Relaxed surfaces of MnMoO4 (C2/m)

Miller indices refer to the conventional cell with roughly a = 10.5 Å, b = 9.5 Å, c = 7.2 Å, beta = 106.3°. A slab's termination, or an adsorbate's site, needn't be the most stable one. Unless it was free, the lattice is the bulk crystal's, which may come from another functional.

A (110) slab with OH added as an adsorbate (HMn16Mo16O65, net moment 1 μB), relaxed in r2SCAN+U with the first 28 atoms held:
98
Lattice="8.9698 0 0 0.1161 11.104 0 0 0 26.8993" pbc="T T F"
O 4.433 3.544 6.33
O 8.974 9.098 6.334
O 1.501 3.444 6.428
O 6.041 8.996 6.428
O 7.422 0.556 6.523
O 1.371 0.672 6.483
O 2.998 6.107 6.532
O 5.915 6.223 6.488
O 7.25 3.613 6.649
O 0.146 6.043 6.637
O 4.573 0.49 6.66
Mn 3.105 1.976 6.724
Mn 7.648 7.527 6.725
O 2.82 9.165 6.656
Mn 8.739 2.152 6.818
Mn 4.313 7.705 6.823
Mo 5.763 4.475 7.029
Mo 1.334 10.029 7.031
Mo 1.605 5.156 7.068
Mo 6.152 10.706 7.072
O 3.264 1.933 8.764
O 8.681 2.51 8.832
O 5.493 4.537 8.762
O 1.753 4.975 8.804
O 7.831 7.474 8.763
O 4.264 8.064 8.837
O 1.062 10.1 8.763
O 6.321 10.517 8.805
Mo 3.497 1.707 10.481
Mo 8.305 2.409 10.538
Mo 8.048 7.246 10.483
Mo 3.859 7.963 10.536
O 8.147 0.621 10.81
O 4.955 0.816 10.809
O 6.775 3.196 10.829
Mn 5.336 4.72 10.833
O 3.714 6.185 10.849
O 2.329 8.745 10.845
Mn 0.908 10.288 10.828
Mn 2.005 4.913 10.863
O 0.538 6.375 10.872
Mn 6.537 10.449 10.859
O 2.13 0.772 11.098
O 6.673 6.312 11.079
O 3.617 3.376 11.249
O 8.163 8.907 11.261
O 0.629 3.383 11.358
O 5.136 8.915 11.391
O 5.197 4.978 13.022
O 0.77 10.516 13.021
O 6.72 10.553 13.129
O 8.095 2.049 13.246
O 2.194 5.011 13.244
O 3.652 7.575 13.436
O 5.27 1.989 13.507
Mn 0.472 3.626 13.537
O 8.026 5.161 13.474
O 6.628 7.723 13.542
Mn 8.359 8.995 13.531
O 3.586 10.718 13.481
O 2.082 2.174 13.584
Mn 3.807 3.459 13.558
Mn 5.017 9.178 13.565
Mo 1.949 0.381 13.843
Mo 6.503 5.937 13.831
Mo 6.729 1.12 13.885
O 0.871 7.52 13.911
Mo 2.345 6.615 14.122
O 6.182 5.824 15.544
O 1.611 0.24 15.556
O 6.959 0.949 15.609
O 4.126 3.345 15.578
O 0.306 3.871 15.592
O 8.265 9.129 15.559
O 4.795 9.494 15.591
O 2.727 6.284 15.817
Mo 8.672 8.826 17.237
Mo 4.257 3.195 17.32
Mo 0.097 3.925 17.33
O 1.227 7.97 17.337
Mo 4.591 9.462 17.33
Mn 1.535 0.671 17.572
Mn 7.166 0.841 17.648
Mn 6.056 6.206 17.56
O 7.577 4.745 17.745
O 4.432 7.675 17.748
O 5.693 2.279 17.782
Mn 2.705 6.47 17.787
O 3.155 10.353 17.807
O 8.929 2.181 17.868
O 2.825 2.297 17.855
O 4.397 4.895 17.936
O 7.412 7.765 17.892
O 1.433 4.915 17.976
O 5.991 10.306 17.998
O 8.872 10.507 17.956
O 2.651 6.737 19.547
H 2.001 6.138 19.936

A (110) slab with OH added as an adsorbate (HMn16Mo16O65, net moment 1 μB), relaxed in r2SCAN+U with the first 28 atoms held:
98
Lattice="8.9698 0 0 0.1161 11.104 0 0 0 26.8993" pbc="T T F"
O 4.433 3.544 6.33
O 8.974 9.098 6.334
O 1.501 3.444 6.428
O 6.041 8.996 6.428
O 7.422 0.556 6.523
O 1.371 0.672 6.483
O 2.998 6.107 6.532
O 5.915 6.223 6.488
O 7.25 3.613 6.649
O 0.146 6.043 6.637
O 4.573 0.49 6.66
Mn 3.105 1.976 6.724
Mn 7.648 7.527 6.725
O 2.82 9.165 6.656
Mn 8.739 2.152 6.818
Mn 4.313 7.705 6.823
Mo 5.763 4.475 7.029
Mo 1.334 10.029 7.031
Mo 1.605 5.156 7.068
Mo 6.152 10.706 7.072
O 3.264 1.933 8.764
O 8.681 2.51 8.832
O 5.493 4.537 8.762
O 1.753 4.975 8.804
O 7.831 7.474 8.763
O 4.264 8.064 8.837
O 1.062 10.1 8.763
O 6.321 10.517 8.805
Mo 3.495 1.706 10.481
Mo 8.304 2.407 10.538
Mo 8.048 7.245 10.483
Mo 3.86 7.961 10.536
O 8.148 0.617 10.803
O 4.952 0.814 10.813
O 6.774 3.194 10.824
Mn 5.337 4.719 10.834
O 3.715 6.183 10.846
O 2.33 8.744 10.844
Mn 0.907 10.286 10.829
Mn 2.004 4.912 10.861
O 0.538 6.375 10.872
Mn 6.538 10.448 10.856
O 2.125 0.772 11.093
O 6.672 6.312 11.078
O 3.616 3.373 11.253
O 8.165 8.905 11.264
O 0.631 3.383 11.353
O 5.139 8.912 11.388
O 5.199 4.978 13.027
O 0.768 10.519 13.029
O 6.721 10.553 13.123
O 8.088 2.056 13.214
O 2.195 5.01 13.241
O 3.651 7.576 13.423
O 5.269 1.986 13.534
Mn 0.473 3.624 13.533
O 8.031 5.165 13.462
O 6.628 7.722 13.547
Mn 8.359 8.993 13.536
O 3.589 10.717 13.467
O 2.077 2.17 13.582
Mn 3.806 3.458 13.556
Mn 5.017 9.179 13.56
Mo 1.954 0.378 13.846
Mo 6.509 5.935 13.833
Mo 6.738 1.119 13.878
O 0.873 7.516 13.912
Mo 2.35 6.616 14.117
O 6.201 5.814 15.548
O 1.634 0.237 15.562
O 7.006 0.94 15.595
O 4.088 3.348 15.58
O 0.273 3.859 15.582
O 8.279 9.123 15.562
O 4.792 9.496 15.584
O 2.742 6.284 15.81
Mo 8.692 8.814 17.238
Mo 4.257 3.191 17.318
Mo 0.091 3.914 17.324
O 1.245 7.95 17.335
Mo 4.603 9.458 17.325
Mn 1.549 0.66 17.582
Mn 7.183 0.835 17.636
Mn 6.067 6.201 17.564
O 5.708 2.283 17.746
O 4.452 7.672 17.742
O 7.582 4.744 17.765
Mn 2.716 6.456 17.776
O 3.166 10.338 17.817
O 8.935 2.171 17.865
O 2.847 2.273 17.878
O 4.397 4.893 17.933
O 7.428 7.761 17.894
O 1.444 4.888 17.951
O 6.005 10.307 17.984
O 8.894 10.494 17.958
O 2.656 6.711 19.538
H 2.054 6.069 19.933

A (110) slab with O added as an adsorbate (Mn16Mo16O65), relaxed in r2SCAN+U with the first 28 atoms held:
97
Lattice="8.9698 0 0 0.1161 11.104 0 0 0 26.8993" pbc="T T F"
O 4.433 3.544 6.33
O 8.974 9.098 6.334
O 1.501 3.444 6.428
O 6.041 8.996 6.428
O 7.422 0.556 6.523
O 1.371 0.672 6.483
O 2.998 6.107 6.532
O 5.915 6.223 6.488
O 7.25 3.613 6.649
O 0.146 6.043 6.637
O 4.573 0.49 6.66
Mn 3.105 1.976 6.724
Mn 7.648 7.527 6.725
O 2.82 9.165 6.656
Mn 8.739 2.152 6.818
Mn 4.313 7.705 6.823
Mo 5.763 4.475 7.029
Mo 1.334 10.029 7.031
Mo 1.605 5.156 7.068
Mo 6.152 10.706 7.072
O 3.264 1.933 8.764
O 8.681 2.51 8.832
O 5.493 4.537 8.762
O 1.753 4.975 8.804
O 7.831 7.474 8.763
O 4.264 8.064 8.837
O 1.062 10.1 8.763
O 6.321 10.517 8.805
Mo 3.515 1.709 10.478
Mo 8.302 2.427 10.54
Mo 8.059 7.252 10.482
Mo 3.869 7.963 10.539
O 4.982 0.832 10.795
Mn 5.34 4.738 10.828
O 3.719 6.175 10.813
O 2.337 8.752 10.817
Mn 0.921 10.297 10.819
O 8.15 0.649 10.862
O 6.777 3.215 10.862
Mn 1.992 4.885 10.862
O 0.551 6.381 10.857
Mn 6.55 10.454 10.853
O 2.163 0.766 11.124
O 6.7 6.307 11.099
O 3.624 3.377 11.245
O 8.168 8.921 11.248
O 0.608 3.362 11.405
O 5.16 8.933 11.363
O 5.182 5.014 13.025
O 0.802 10.511 12.985
O 6.722 10.559 13.143
O 2.173 5.003 13.159
O 3.627 7.637 13.231
O 5.289 2.033 13.447
O 8.134 2.017 13.468
Mn 3.802 3.48 13.531
O 6.627 7.73 13.549
Mn 8.349 9.026 13.508
O 3.623 10.741 13.527
O 2.098 2.187 13.609
O 7.996 5.128 13.625
Mn 5.018 9.178 13.563
Mn 0.478 3.628 13.716
O 0.827 7.538 13.72
Mo 1.959 0.388 13.822
Mo 6.687 1.116 13.929
Mo 6.474 5.953 13.871
Mo 2.321 6.666 13.926
O 1.574 0.213 15.521
O 8.375 9.095 15.547
O 4.162 3.383 15.559
O 6.048 5.902 15.565
O 2.697 6.411 15.613
O 4.788 9.377 15.647
O 6.724 0.878 15.662
O 0.476 3.914 15.79
Mo 4.158 3.24 17.302
Mo 8.68 8.818 17.251
Mo 4.543 9.451 17.382
Mn 1.494 0.634 17.51
Mo 0.105 4.05 17.523
O 1.24 7.987 17.505
O 8.751 2.001 17.625
Mn 6.01 6.254 17.572
Mn 2.713 6.503 17.645
Mn 6.979 0.803 17.674
O 2.658 2.389 17.731
O 7.532 4.844 17.708
O 3.092 10.353 17.804
O 5.538 2.292 17.857
O 4.288 4.949 17.924
O 4.41 7.714 17.948
O 7.36 7.805 17.864
O 8.805 10.485 17.969
O 5.895 10.325 18.099
O 1.337 5.129 18.168
O 0.047 2.68 18.917

A (110) slab with O added as an adsorbate (Mn16Mo16O65, net moment 2 μB), relaxed in r2SCAN+U with the first 28 atoms held:
97
Lattice="8.9698 0 0 0.1161 11.104 0 0 0 26.8993" pbc="T T F"
O 4.433 3.544 6.33
O 8.974 9.098 6.334
O 1.501 3.444 6.428
O 6.041 8.996 6.428
O 7.422 0.556 6.523
O 1.371 0.672 6.483
O 2.998 6.107 6.532
O 5.915 6.223 6.488
O 7.25 3.613 6.649
O 0.146 6.043 6.637
O 4.573 0.49 6.66
Mn 3.105 1.976 6.724
Mn 7.648 7.527 6.725
O 2.82 9.165 6.656
Mn 8.739 2.152 6.818
Mn 4.313 7.705 6.823
Mo 5.763 4.475 7.029
Mo 1.334 10.029 7.031
Mo 1.605 5.156 7.068
Mo 6.152 10.706 7.072
O 3.264 1.933 8.764
O 8.681 2.51 8.832
O 5.493 4.537 8.762
O 1.753 4.975 8.804
O 7.831 7.474 8.763
O 4.264 8.064 8.837
O 1.062 10.1 8.763
O 6.321 10.517 8.805
Mo 3.502 1.696 10.48
Mo 8.289 2.41 10.534
Mo 8.042 7.255 10.483
Mo 3.877 7.957 10.541
O 8.144 0.632 10.849
O 4.966 0.826 10.846
Mn 5.335 4.733 10.827
O 3.722 6.163 10.79
O 0.524 6.363 10.84
O 2.343 8.743 10.811
Mn 0.912 10.274 10.834
O 6.762 3.196 10.854
Mn 1.998 4.897 10.851
Mn 6.548 10.465 10.862
O 2.134 0.759 11.088
O 6.664 6.327 11.084
O 3.627 3.352 11.268
O 8.161 8.923 11.256
O 0.605 3.357 11.381
O 5.172 8.942 11.352
O 5.186 4.976 13.036
O 0.78 10.525 13.027
O 2.178 5.003 13.121
O 3.641 7.616 13.172
O 6.74 10.56 13.239
O 8.097 2.024 13.424
O 3.615 10.732 13.446
Mn 3.824 3.438 13.541
O 8.01 5.158 13.453
Mn 8.347 9.009 13.547
Mn 5.01 9.174 13.524
O 2.092 2.175 13.556
Mn 0.48 3.63 13.553
O 0.836 7.532 13.59
O 6.612 7.719 13.579
Mo 1.974 0.385 13.827
Mo 6.498 5.928 13.85
O 5.315 1.966 13.894
Mo 2.32 6.669 13.879
Mo 6.79 1.063 14.11
O 1.677 0.254 15.544
O 3.807 3.547 15.575
O 0.295 3.983 15.572
O 6.195 5.787 15.568
O 2.645 6.482 15.585
O 8.552 8.935 15.579
O 4.713 9.362 15.562
O 7.17 0.74 15.804
Mo 4.212 3.245 17.252
Mo 0.105 3.933 17.315
Mo 8.764 8.776 17.31
Mo 4.587 9.444 17.308
O 5.734 2.36 17.377
Mn 1.53 0.668 17.557
Mn 6.108 6.202 17.59
Mn 2.763 6.407 17.63
O 8.961 2.156 17.736
O 1.274 7.891 17.68
Mn 7.11 0.874 17.801
O 7.619 4.78 17.814
O 3.138 10.307 17.786
O 2.929 2.218 17.899
O 4.486 7.705 17.87
O 7.4 7.812 17.894
O 5.985 10.385 17.864
O 8.888 10.494 17.921
O 1.493 4.802 17.987
O 4.395 4.922 17.965
O 7.112 1.165 19.419

A (110) slab with O added as an adsorbate (Mn16Mo16O65, net moment 2 μB), relaxed in r2SCAN+U with the first 28 atoms held:
97
Lattice="8.9698 0 0 0.1161 11.104 0 0 0 26.8993" pbc="T T F"
O 4.433 3.544 6.33
O 8.974 9.098 6.334
O 1.501 3.444 6.428
O 6.041 8.996 6.428
O 7.422 0.556 6.523
O 1.371 0.672 6.483
O 2.998 6.107 6.532
O 5.915 6.223 6.488
O 7.25 3.613 6.649
O 0.146 6.043 6.637
O 4.573 0.49 6.66
Mn 3.105 1.976 6.724
Mn 7.648 7.527 6.725
O 2.82 9.165 6.656
Mn 8.739 2.152 6.818
Mn 4.313 7.705 6.823
Mo 5.763 4.475 7.029
Mo 1.334 10.029 7.031
Mo 1.605 5.156 7.068
Mo 6.152 10.706 7.072
O 3.264 1.933 8.764
O 8.681 2.51 8.832
O 5.493 4.537 8.762
O 1.753 4.975 8.804
O 7.831 7.474 8.763
O 4.264 8.064 8.837
O 1.062 10.1 8.763
O 6.321 10.517 8.805
Mo 3.503 1.699 10.481
Mo 8.29 2.412 10.534
Mo 8.038 7.252 10.483
Mo 3.873 7.956 10.54
O 4.969 0.831 10.843
Mn 5.33 4.731 10.829
O 3.719 6.162 10.788
O 0.517 6.357 10.846
O 2.337 8.739 10.803
Mn 0.914 10.276 10.831
O 8.144 0.637 10.858
O 6.766 3.2 10.863
Mn 1.998 4.896 10.854
Mn 6.547 10.468 10.864
O 2.137 0.76 11.093
O 6.653 6.33 11.078
O 3.627 3.355 11.265
O 8.16 8.919 11.257
O 0.606 3.352 11.386
O 5.167 8.945 11.35
O 5.17 4.983 13.043
O 0.791 10.514 13.02
O 2.186 5.004 13.126
O 3.621 7.628 13.159
O 6.739 10.552 13.233
O 7.993 5.144 13.423
O 8.131 2.003 13.479
Mn 8.343 9.005 13.528
Mn 5.007 9.172 13.515
O 3.621 10.738 13.456
O 2.101 2.177 13.561
Mn 3.827 3.436 13.564
Mn 0.482 3.635 13.56
O 0.824 7.517 13.623
O 6.602 7.715 13.578
Mo 1.974 0.386 13.824
Mo 6.494 5.922 13.847
O 5.331 1.974 13.867
Mo 2.321 6.668 13.888
Mo 6.79 1.053 14.116
O 1.672 0.25 15.541
O 3.847 3.496 15.607
O 0.354 4.098 15.553
O 6.209 5.773 15.569
O 2.684 6.49 15.589
O 8.51 8.959 15.564
O 4.668 9.33 15.564
O 7.108 0.71 15.814
Mo 4.26 3.217 17.287
Mo 0.166 3.991 17.298
Mo 8.72 8.802 17.291
Mo 4.534 9.425 17.304
O 5.77 2.297 17.429
Mn 1.519 0.702 17.546
Mn 6.133 6.165 17.594
Mn 2.761 6.431 17.631
O 0.132 2.233 17.676
O 1.241 7.937 17.653
Mn 7.02 0.782 17.845
O 7.652 4.783 17.827
O 3.093 10.297 17.776
O 4.445 7.702 17.888
O 7.366 7.821 17.87
O 5.94 10.373 17.868
O 8.8 10.534 17.901
O 2.984 2.21 17.955
O 1.543 4.857 18.007
O 4.451 4.899 17.977
O 7.226 1.227 19.371

A (110) slab with O2H added as an adsorbate (HMn16Mo16O66, net moment 1 μB), relaxed in r2SCAN+U with the first 28 atoms held:
99
Lattice="8.9698 0 0 0.1161 11.104 0 0 0 26.8993" pbc="T T F"
O 4.433 3.544 6.33
O 8.974 9.098 6.334
O 1.501 3.444 6.428
O 6.041 8.996 6.428
O 7.422 0.556 6.523
O 1.371 0.672 6.483
O 2.998 6.107 6.532
O 5.915 6.223 6.488
O 7.25 3.613 6.649
O 0.146 6.043 6.637
O 4.573 0.49 6.66
Mn 3.105 1.976 6.724
Mn 7.648 7.527 6.725
O 2.82 9.165 6.656
Mn 8.739 2.152 6.818
Mn 4.313 7.705 6.823
Mo 5.763 4.475 7.029
Mo 1.334 10.029 7.031
Mo 1.605 5.156 7.068
Mo 6.152 10.706 7.072
O 3.264 1.933 8.764
O 8.681 2.51 8.832
O 5.493 4.537 8.762
O 1.753 4.975 8.804
O 7.831 7.474 8.763
O 4.264 8.064 8.837
O 1.062 10.1 8.763
O 6.321 10.517 8.805
Mo 3.5 1.697 10.48
Mo 8.287 2.411 10.533
Mo 8.046 7.257 10.483
Mo 3.878 7.959 10.541
O 8.144 0.633 10.845
O 4.964 0.825 10.848
O 6.759 3.195 10.849
Mn 5.338 4.736 10.828
O 3.722 6.168 10.803
O 0.529 6.366 10.833
O 2.347 8.748 10.82
Mn 0.909 10.275 10.834
Mn 1.997 4.897 10.854
Mn 6.549 10.464 10.863
O 2.131 0.761 11.087
O 6.67 6.328 11.091
O 8.163 8.927 11.249
O 3.623 3.355 11.265
O 0.601 3.362 11.381
O 5.171 8.936 11.358
O 5.198 4.972 13.028
O 0.767 10.535 13.029
O 2.176 5.004 13.128
O 3.659 7.609 13.217
O 6.731 10.566 13.215
O 8.072 2.036 13.407
Mn 3.814 3.449 13.533
O 8.016 5.17 13.48
O 0.839 7.547 13.542
Mn 5.011 9.178 13.537
O 3.602 10.718 13.453
O 2.084 2.173 13.554
Mn 0.474 3.63 13.558
O 6.62 7.728 13.582
Mn 8.346 9.015 13.558
Mo 1.966 0.384 13.831
O 5.289 1.967 13.893
Mo 6.495 5.936 13.85
Mo 2.307 6.675 13.882
Mo 6.769 1.068 14.09
O 1.666 0.255 15.548
O 3.761 3.585 15.564
O 0.272 3.939 15.588
O 6.169 5.8 15.565
O 2.575 6.498 15.599
O 8.605 8.917 15.587
O 4.805 9.426 15.586
O 7.158 0.725 15.778
Mo 4.173 3.269 17.237
O 5.704 2.405 17.326
Mo 0.08 3.914 17.33
Mo 8.782 8.766 17.324
Mo 4.618 9.464 17.329
Mn 1.528 0.658 17.559
Mn 6.098 6.212 17.585
Mn 2.751 6.404 17.637
O 1.276 7.872 17.739
Mn 7.125 0.936 17.757
O 8.912 2.133 17.765
O 7.603 4.785 17.812
O 3.15 10.307 17.79
O 2.901 2.221 17.88
O 4.493 7.717 17.864
O 7.393 7.825 17.891
O 8.911 10.475 17.94
O 1.471 4.781 17.992
O 4.364 4.943 17.963
O 5.976 10.404 17.975
O 7.104 1.218 19.563
O 5.782 1.262 20.021
H 5.576 0.323 20.157

A (110) slab with O2H added as an adsorbate (HMn16Mo16O66, net moment 1 μB), relaxed in r2SCAN+U with the first 28 atoms held:
99
Lattice="8.9698 0 0 0.1161 11.104 0 0 0 26.8993" pbc="T T F"
O 4.433 3.544 6.33
O 8.974 9.098 6.334
O 1.501 3.444 6.428
O 6.041 8.996 6.428
O 7.422 0.556 6.523
O 1.371 0.672 6.483
O 2.998 6.107 6.532
O 5.915 6.223 6.488
O 7.25 3.613 6.649
O 0.146 6.043 6.637
O 4.573 0.49 6.66
Mn 3.105 1.976 6.724
Mn 7.648 7.527 6.725
O 2.82 9.165 6.656
Mn 8.739 2.152 6.818
Mn 4.313 7.705 6.823
Mo 5.763 4.475 7.029
Mo 1.334 10.029 7.031
Mo 1.605 5.156 7.068
Mo 6.152 10.706 7.072
O 3.264 1.933 8.764
O 8.681 2.51 8.832
O 5.493 4.537 8.762
O 1.753 4.975 8.804
O 7.831 7.474 8.763
O 4.264 8.064 8.837
O 1.062 10.1 8.763
O 6.321 10.517 8.805
Mo 3.501 1.705 10.48
Mo 8.307 2.409 10.539
Mo 8.051 7.247 10.483
Mo 3.866 7.962 10.537
O 8.153 0.619 10.805
O 4.96 0.817 10.813
O 6.777 3.198 10.827
Mn 5.342 4.723 10.832
O 3.719 6.181 10.842
O 2.336 8.745 10.844
Mn 0.912 10.286 10.83
Mn 2.008 4.912 10.86
O 0.54 6.374 10.867
Mn 6.546 10.449 10.854
O 2.135 0.767 11.095
O 6.675 6.316 11.082
O 3.622 3.372 11.252
O 8.172 8.907 11.261
O 0.635 3.382 11.353
O 5.148 8.917 11.382
O 5.205 4.982 13.026
O 0.772 10.522 13.03
O 6.73 10.554 13.126
O 8.089 2.056 13.217
O 2.202 5.007 13.234
O 3.669 7.58 13.398
Mn 3.808 3.46 13.543
Mn 0.474 3.627 13.536
O 8.035 5.172 13.461
O 6.642 7.73 13.549
Mn 8.37 8.996 13.547
O 3.593 10.715 13.487
O 5.273 1.987 13.552
O 2.081 2.171 13.575
Mn 5.027 9.182 13.552
Mo 1.956 0.382 13.85
Mo 6.514 5.942 13.83
Mo 6.744 1.118 13.885
O 0.885 7.519 13.869
Mo 2.362 6.623 14.093
O 6.204 5.826 15.548
O 1.626 0.252 15.564
O 7.02 0.927 15.6
O 4.053 3.37 15.572
O 0.232 3.835 15.576
O 8.373 9.08 15.585
O 4.853 9.487 15.586
O 2.74 6.322 15.79
Mo 4.236 3.224 17.306
Mo 0.066 3.903 17.322
Mo 8.743 8.799 17.275
Mo 4.643 9.496 17.326
O 1.281 7.912 17.452
Mn 1.55 0.671 17.582
Mn 7.194 0.869 17.64
Mn 6.094 6.212 17.559
O 5.707 2.343 17.712
O 7.572 4.76 17.78
Mn 2.749 6.431 17.79
O 4.517 7.733 17.822
O 3.181 10.349 17.795
O 8.922 2.153 17.87
O 2.86 2.271 17.878
O 1.437 4.836 17.917
O 4.356 4.949 17.903
O 7.438 7.791 17.917
O 6.012 10.378 18.01
O 8.919 10.484 17.973
O 2.62 6.719 19.599
H 4.27 7.39 20.129
O 3.831 6.536 20.276

A (110) slab with O2H added as an adsorbate (HMn16Mo16O66, net moment 1 μB), relaxed in r2SCAN+U with the first 28 atoms held:
99
Lattice="8.9698 0 0 0.1161 11.104 0 0 0 26.8993" pbc="T T F"
O 4.433 3.544 6.33
O 8.974 9.098 6.334
O 1.501 3.444 6.428
O 6.041 8.996 6.428
O 7.422 0.556 6.523
O 1.371 0.672 6.483
O 2.998 6.107 6.532
O 5.915 6.223 6.488
O 7.25 3.613 6.649
O 0.146 6.043 6.637
O 4.573 0.49 6.66
Mn 3.105 1.976 6.724
Mn 7.648 7.527 6.725
O 2.82 9.165 6.656
Mn 8.739 2.152 6.818
Mn 4.313 7.705 6.823
Mo 5.763 4.475 7.029
Mo 1.334 10.029 7.031
Mo 1.605 5.156 7.068
Mo 6.152 10.706 7.072
O 3.264 1.933 8.764
O 8.681 2.51 8.832
O 5.493 4.537 8.762
O 1.753 4.975 8.804
O 7.831 7.474 8.763
O 4.264 8.064 8.837
O 1.062 10.1 8.763
O 6.321 10.517 8.805
Mo 3.496 1.706 10.481
Mo 8.303 2.407 10.538
Mo 8.049 7.246 10.483
Mo 3.863 7.961 10.537
O 8.148 0.617 10.803
O 4.955 0.817 10.819
O 6.772 3.195 10.823
Mn 5.338 4.722 10.833
O 3.716 6.182 10.843
O 2.334 8.746 10.844
Mn 0.909 10.286 10.829
Mn 2.005 4.91 10.86
O 0.538 6.373 10.866
Mn 6.54 10.449 10.855
O 2.127 0.77 11.092
O 6.673 6.316 11.083
O 3.617 3.371 11.256
O 8.168 8.907 11.263
O 0.63 3.382 11.354
O 5.144 8.915 11.385
O 5.202 4.976 13.028
O 0.762 10.528 13.031
O 6.722 10.553 13.125
O 8.077 2.059 13.213
O 2.196 5.006 13.232
O 3.661 7.58 13.402
Mn 0.468 3.624 13.535
O 8.034 5.173 13.454
Mn 8.358 8.996 13.533
O 3.584 10.713 13.471
O 5.264 1.983 13.58
O 2.074 2.169 13.581
Mn 3.804 3.459 13.555
O 6.629 7.726 13.562
Mn 5.017 9.181 13.56
Mo 6.511 5.935 13.833
O 0.874 7.524 13.846
Mo 1.951 0.379 13.851
Mo 6.741 1.114 13.889
Mo 2.347 6.625 14.084
O 6.209 5.799 15.55
O 1.632 0.242 15.568
O 7.038 0.912 15.599
O 4.024 3.38 15.589
O 0.224 3.836 15.575
O 8.373 9.087 15.572
O 4.815 9.513 15.59
O 2.706 6.332 15.786
Mo 4.233 3.211 17.32
Mo 0.078 3.901 17.323
Mo 8.711 8.808 17.267
Mo 4.615 9.463 17.331
O 1.254 7.933 17.497
Mn 1.551 0.665 17.582
Mn 7.176 0.854 17.642
Mn 6.077 6.195 17.565
O 5.711 2.328 17.698
O 4.495 7.676 17.735
O 7.596 4.768 17.792
Mn 2.731 6.456 17.781
O 3.151 10.308 17.816
O 2.868 2.245 17.903
O 8.925 2.152 17.868
O 1.469 4.825 17.903
O 4.374 4.918 17.943
O 7.414 7.79 17.898
O 5.993 10.345 18.002
O 8.894 10.483 17.986
O 2.602 6.599 19.605
H 1.926 8.315 19.91
O 2.811 7.926 20.005

A (110) slab with O2H added as an adsorbate (HMn16Mo16O66, net moment 1 μB), relaxed in r2SCAN+U with the first 28 atoms held:
99
Lattice="8.9698 0 0 0.1161 11.104 0 0 0 26.8993" pbc="T T F"
O 4.433 3.544 6.33
O 8.974 9.098 6.334
O 1.501 3.444 6.428
O 6.041 8.996 6.428
O 7.422 0.556 6.523
O 1.371 0.672 6.483
O 2.998 6.107 6.532
O 5.915 6.223 6.488
O 7.25 3.613 6.649
O 0.146 6.043 6.637
O 4.573 0.49 6.66
Mn 3.105 1.976 6.724
Mn 7.648 7.527 6.725
O 2.82 9.165 6.656
Mn 8.739 2.152 6.818
Mn 4.313 7.705 6.823
Mo 5.763 4.475 7.029
Mo 1.334 10.029 7.031
Mo 1.605 5.156 7.068
Mo 6.152 10.706 7.072
O 3.264 1.933 8.764
O 8.681 2.51 8.832
O 5.493 4.537 8.762
O 1.753 4.975 8.804
O 7.831 7.474 8.763
O 4.264 8.064 8.837
O 1.062 10.1 8.763
O 6.321 10.517 8.805
Mo 3.502 1.697 10.481
Mo 8.289 2.411 10.534
Mo 8.045 7.256 10.483
Mo 3.878 7.959 10.541
O 8.145 0.633 10.846
O 4.967 0.827 10.847
Mn 5.337 4.735 10.828
O 3.721 6.168 10.802
O 0.527 6.364 10.834
O 2.346 8.745 10.819
Mn 0.911 10.274 10.834
O 6.761 3.196 10.852
Mn 1.998 4.897 10.853
Mn 6.549 10.464 10.863
O 2.136 0.758 11.09
O 6.667 6.328 11.088
O 3.625 3.355 11.265
O 8.162 8.924 11.251
O 0.604 3.359 11.381
O 5.171 8.937 11.359
O 5.195 4.973 13.03
O 0.771 10.532 13.027
O 2.179 5.004 13.129
O 3.655 7.611 13.215
O 6.733 10.563 13.212
O 8.083 2.029 13.413
Mn 3.818 3.446 13.537
O 8.016 5.164 13.467
O 0.837 7.54 13.545
Mn 5.014 9.177 13.536
O 3.604 10.719 13.467
O 2.088 2.175 13.551
Mn 0.477 3.629 13.558
O 6.622 7.723 13.585
Mn 8.347 9.014 13.556
Mo 1.965 0.387 13.831
Mo 6.499 5.931 13.849
O 5.297 1.968 13.887
Mo 2.308 6.674 13.884
Mo 6.773 1.064 14.089
O 1.655 0.267 15.546
O 3.768 3.57 15.57
O 0.269 3.953 15.586
O 6.182 5.788 15.565
O 2.58 6.498 15.601
O 8.622 8.924 15.584
O 4.824 9.411 15.586
O 7.153 0.715 15.777
Mo 4.189 3.261 17.242
O 5.73 2.412 17.33
Mo 0.086 3.921 17.329
Mo 8.782 8.771 17.321
Mo 4.613 9.452 17.327
Mn 1.535 0.661 17.559
Mn 6.099 6.21 17.583
Mn 2.753 6.403 17.641
O 1.266 7.867 17.747
Mn 7.133 0.935 17.755
O 8.925 2.14 17.759
O 7.614 4.794 17.823
O 3.135 10.29 17.768
O 2.929 2.206 17.894
O 4.487 7.707 17.868
O 7.38 7.837 17.871
O 8.904 10.483 17.936
O 1.484 4.776 17.989
O 4.372 4.937 17.963
O 5.952 10.403 17.995
O 7.104 1.196 19.566
H 5.539 0.289 20.022
O 5.779 1.232 20.02
